Relaxed structures: Fm-3m Pt(100) on Pm-3m LaB6(111)

15 cells of Pt(100) on 4 of LaB6(111), with [035] along [10-1]; the film is strained by +3.3% and −0.6% in the plane and −1.9% along its normal. The learned potential PET-MAD placed the film on the substrate, for up to three pairs of terminations. DFT then relaxed up to 6 Å on each side of the interface, with the rest of the substrate held and the rest of the film rigid, and the same atoms of each slab alone.

The interface (B120La20Pt90), relaxed in r2SCAN+rVV10:
230
Lattice="11.7318 0 0 -5.8659 10.16 0 0 0 35.84" pbc="T T F"
B 0.809 0.465 6.965
B 5.06 0.463 6.97
B 6.675 0.465 6.965
B 10.926 0.463 6.97
B 2.936 4.149 6.966
B 8.802 4.149 6.966
B -2.124 5.545 6.965
B 2.127 5.543 6.97
B 3.742 5.545 6.965
B 7.993 5.543 6.97
B 0.003 9.229 6.966
B 5.869 9.229 6.966
La -0.007 3.385 7.375
La 5.859 3.385 7.375
La -2.94 8.465 7.375
La 2.926 8.465 7.375
B 2.072 1.197 7.696
B 3.797 1.196 7.697
B 7.938 1.197 7.696
B 9.663 1.196 7.697
B 2.934 2.686 7.692
B 8.8 2.686 7.692
B -0.861 6.277 7.696
B 0.864 6.276 7.697
B 5.005 6.277 7.696
B 6.73 6.276 7.697
B 0.001 7.766 7.692
B 5.867 7.766 7.692
B 2.933 0.692 9.179
B 8.799 0.692 9.179
B 2.064 2.196 9.175
B 3.801 2.195 9.177
B 7.93 2.196 9.175
B 9.666 2.195 9.177
B 0 5.772 9.179
B 5.866 5.772 9.179
B -0.869 7.276 9.175
B 0.868 7.275 9.177
B 4.997 7.276 9.175
B 6.733 7.275 9.177
La -2.93 5.074 9.733
La 2.936 5.074 9.733
La -5.863 10.154 9.733
La 0.003 10.154 9.733
B -0.881 2.88 10.153
B 0.879 2.88 10.152
B 4.985 2.88 10.153
B 6.745 2.88 10.152
B -0.002 4.404 10.154
B 5.864 4.404 10.154
B -3.814 7.96 10.153
B -2.054 7.96 10.152
B 2.052 7.96 10.153
B 3.812 7.96 10.152
B -2.935 9.484 10.154
B 2.931 9.484 10.154
B 0 2.37 11.597
B 5.866 2.37 11.597
B -0.881 3.895 11.597
B 0.881 3.895 11.597
B 4.985 3.895 11.597
B 6.746 3.895 11.597
B -2.933 7.45 11.597
B 2.933 7.45 11.597
B -3.814 8.975 11.597
B -2.052 8.975 11.597
B 2.052 8.975 11.597
B 3.813 8.975 11.597
La 2.933 1.693 12.076
La 8.799 1.693 12.076
La 0 6.773 12.076
La 5.866 6.773 12.076
B 5.851 1.008 12.546
B -2.054 4.59 12.55
B 0.866 9.642 12.548
B 0.017 1.002 12.558
B 2.055 4.576 12.578
B 3.82 4.577 12.583
B 7.914 4.594 12.553
B -2.937 6.111 12.564
B 2.946 6.104 12.589
B -4.979 9.635 12.574
B -0.892 9.646 12.558
B 5.001 9.632 12.56
B 0.892 0.5 14.007
B 4.982 0.505 13.988
B 6.732 0.499 13.959
B 10.858 0.496 13.968
B 2.935 4.059 14.015
B 8.798 4.073 13.959
B -2.042 5.6 13.989
B 2.056 5.596 14.024
B 3.826 5.576 14.042
B 7.921 5.596 14.009
B -0.005 9.141 13.987
B 5.865 9.12 14.022
La 0.035 3.397 14.544
La 5.873 3.385 14.537
La -2.974 8.455 14.556
La 2.941 8.462 14.577
B 7.905 1.187 14.876
B 9.652 1.183 14.862
B 8.771 2.698 14.863
B 2.074 1.182 14.981
B 3.841 1.188 14.995
B 2.949 2.701 14.981
B 6.764 6.248 15.04
B -0.88 6.291 14.978
B 0.873 6.285 14.997
B -0.001 7.815 14.992
B 5.867 7.765 15.037
B 4.998 6.207 15.081
B 8.784 0.695 16.303
B 7.919 2.176 16.316
B 9.662 2.2 16.275
B 2.94 0.654 16.419
B 2.085 2.191 16.448
B -0.928 7.314 16.419
B 0.874 7.322 16.449
B 3.854 2.213 16.451
B 5.962 5.646 16.51
B -0.015 5.801 16.469
B 4.937 7.298 16.477
B 6.782 7.293 16.469
La -2.783 4.966 16.743
La 11.629 0.16 16.821
La -0.015 10.152 16.79
La 2.857 5.058 16.878
B -0.872 2.892 17.172
B 0.846 2.899 17.319
B -0.019 4.374 17.348
B 3.782 8.114 17.386
B 2.933 9.579 17.356
B 6.879 2.662 17.54
B -2.109 7.915 17.527
B 1.968 8.092 17.505
B -3.024 9.498 17.5
B 5.033 2.84 17.566
B 6.13 4.266 17.559
B -3.877 7.954 17.578
Pt 5.904 6.978 18.56
Pt 7.785 3.86 19.111
Pt -0.259 5.596 19.107
Pt -2.92 6.605 19.106
Pt -4.532 9.54 19.1
Pt 9.718 0.122 19.17
Pt 7.148 1.123 19.161
Pt 1.682 2.251 19.167
Pt -1.153 2.868 19.213
Pt 4.919 4.415 19.217
Pt 3.232 7.406 19.243
Pt 0.728 8.407 19.238
Pt -1.769 9.226 19.192
Pt 4.488 1.702 19.263
Pt 2.313 4.886 19.566
Pt -0.035 1.093 21.048
Pt 5.139 8.595 20.985
Pt 8.943 1.944 21.133
Pt -2.138 4.713 21.065
Pt 6.917 5.479 21.088
Pt 2.74 0.578 21.192
Pt 6.223 2.696 21.243
Pt 0.547 3.873 21.233
Pt -1.177 7.374 21.178
Pt 2.324 9.4 21.242
Pt 3.454 3.228 21.319
Pt 4.25 5.995 21.279
Pt 1.464 6.704 21.318
Pt -3.914 8.036 21.256
Pt -0.366 10.108 21.274
Pt 9.97 0.211 23.065
Pt 1.639 2.243 23.123
Pt -1.092 2.904 23.103
Pt 7.976 3.677 23.083
Pt -0.307 5.621 23.127
Pt -2.983 6.334 23.126
Pt 6.008 7.033 23.129
Pt -2.196 9.044 23.147
Pt -4.952 9.722 23.112
Pt 7.239 0.963 23.151
Pt 4.445 1.585 23.174
Pt 5.247 4.315 23.162
Pt 2.446 4.96 23.15
Pt 3.301 7.711 23.154
Pt 0.536 8.383 23.171
Pt 2.68 0.579 25.044
Pt -0.057 1.256 25.044
Pt 8.937 1.933 25.044
Pt 6.2 2.611 25.044
Pt 3.462 3.288 25.044
Pt 0.725 3.965 25.044
Pt -2.013 4.643 25.044
Pt 6.982 5.32 25.044
Pt 4.244 5.997 25.044
Pt 1.507 6.675 25.044
Pt -1.231 7.352 25.044
Pt -3.968 8.029 25.044
Pt 5.026 8.707 25.044
Pt 2.289 9.384 25.044
Pt -0.448 10.061 25.044
Pt 9.915 0.239 26.966
Pt 7.178 0.917 26.966
Pt 4.44 1.594 26.966
Pt 1.703 2.271 26.966
Pt -1.035 2.949 26.966
Pt 7.96 3.626 26.966
Pt 5.222 4.303 26.966
Pt 2.485 4.981 26.966
Pt -0.253 5.658 26.966
Pt -2.99 6.335 26.966
Pt 6.004 7.013 26.966
Pt 3.267 7.69 26.966
Pt 0.53 8.367 26.966
Pt -2.208 9.045 26.966
Pt -4.945 9.722 26.966
Pt 2.682 0.579 28.841
Pt -0.056 1.256 28.841
Pt 8.939 1.933 28.841
Pt 6.201 2.611 28.841
Pt 3.464 3.288 28.841
Pt 0.726 3.966 28.841
Pt -2.011 4.643 28.841
Pt 6.983 5.32 28.841
Pt 4.246 5.997 28.841
Pt 1.508 6.675 28.841
Pt -1.229 7.352 28.841
Pt -3.966 8.03 28.841
Pt 5.028 8.707 28.841
Pt 2.291 9.384 28.841
Pt -0.447 10.062 28.841

The strained slab of Fm-3m Pt(100) alone (Pt90), relaxed in r2SCAN+rVV10:
90
Lattice="11.7318 0 0 -5.8659 10.16 0 0 0 23.04" pbc="T T F"
Pt 9.835 0.245 6.788
Pt 7.098 0.922 6.788
Pt 4.36 1.6 6.788
Pt 1.623 2.277 6.788
Pt -1.115 2.954 6.788
Pt 7.88 3.631 6.788
Pt 5.142 4.309 6.788
Pt 2.405 4.986 6.788
Pt -0.333 5.663 6.788
Pt -3.07 6.341 6.788
Pt 5.925 7.018 6.788
Pt 3.187 7.696 6.788
Pt 0.449 8.373 6.787
Pt -2.288 9.051 6.788
Pt -5.025 9.728 6.788
Pt 2.599 0.583 8.66
Pt -0.139 1.26 8.66
Pt 8.855 1.938 8.66
Pt 6.118 2.615 8.66
Pt 3.381 3.292 8.66
Pt 0.643 3.97 8.66
Pt -2.094 4.647 8.66
Pt 6.9 5.324 8.66
Pt 4.163 6.002 8.66
Pt 1.425 6.679 8.659
Pt -1.312 7.356 8.659
Pt -4.049 8.034 8.66
Pt 4.945 8.711 8.66
Pt 2.208 9.388 8.66
Pt -0.53 10.066 8.66
Pt 9.831 0.243 10.567
Pt 7.093 0.92 10.567
Pt 4.356 1.598 10.567
Pt 1.619 2.275 10.567
Pt -1.119 2.953 10.567
Pt 7.876 3.63 10.567
Pt 5.138 4.307 10.567
Pt 2.401 4.985 10.566
Pt -0.337 5.662 10.566
Pt -3.074 6.339 10.566
Pt 5.92 7.017 10.566
Pt 3.183 7.694 10.566
Pt 0.446 8.371 10.566
Pt -2.292 9.049 10.566
Pt -5.029 9.726 10.567
Pt 2.596 0.582 12.48
Pt -0.142 1.259 12.48
Pt 8.853 1.936 12.48
Pt 6.115 2.614 12.48
Pt 3.378 3.291 12.48
Pt 0.64 3.968 12.48
Pt -2.097 4.646 12.48
Pt 6.897 5.323 12.48
Pt 4.16 6 12.48
Pt 1.423 6.678 12.48
Pt -1.315 7.355 12.48
Pt -4.052 8.032 12.48
Pt 4.942 8.71 12.48
Pt 2.205 9.387 12.48
Pt -0.533 10.064 12.48
Pt 9.831 0.242 14.403
Pt 7.093 0.92 14.403
Pt 4.356 1.597 14.403
Pt 1.619 2.275 14.403
Pt -1.119 2.952 14.403
Pt 7.876 3.629 14.403
Pt 5.138 4.306 14.403
Pt 2.401 4.984 14.403
Pt -0.337 5.661 14.403
Pt -3.074 6.338 14.403
Pt 5.92 7.016 14.403
Pt 3.183 7.693 14.403
Pt 0.445 8.37 14.403
Pt -2.292 9.048 14.403
Pt -5.03 9.725 14.403
Pt 2.597 0.582 16.278
Pt -0.14 1.259 16.278
Pt 8.854 1.937 16.278
Pt 6.117 2.614 16.278
Pt 3.379 3.291 16.278
Pt 0.642 3.969 16.278
Pt -2.095 4.646 16.278
Pt 6.899 5.323 16.278
Pt 4.162 6.001 16.278
Pt 1.424 6.678 16.278
Pt -1.313 7.355 16.278
Pt -4.051 8.033 16.278
Pt 4.944 8.71 16.278
Pt 2.206 9.387 16.278
Pt -0.531 10.065 16.278
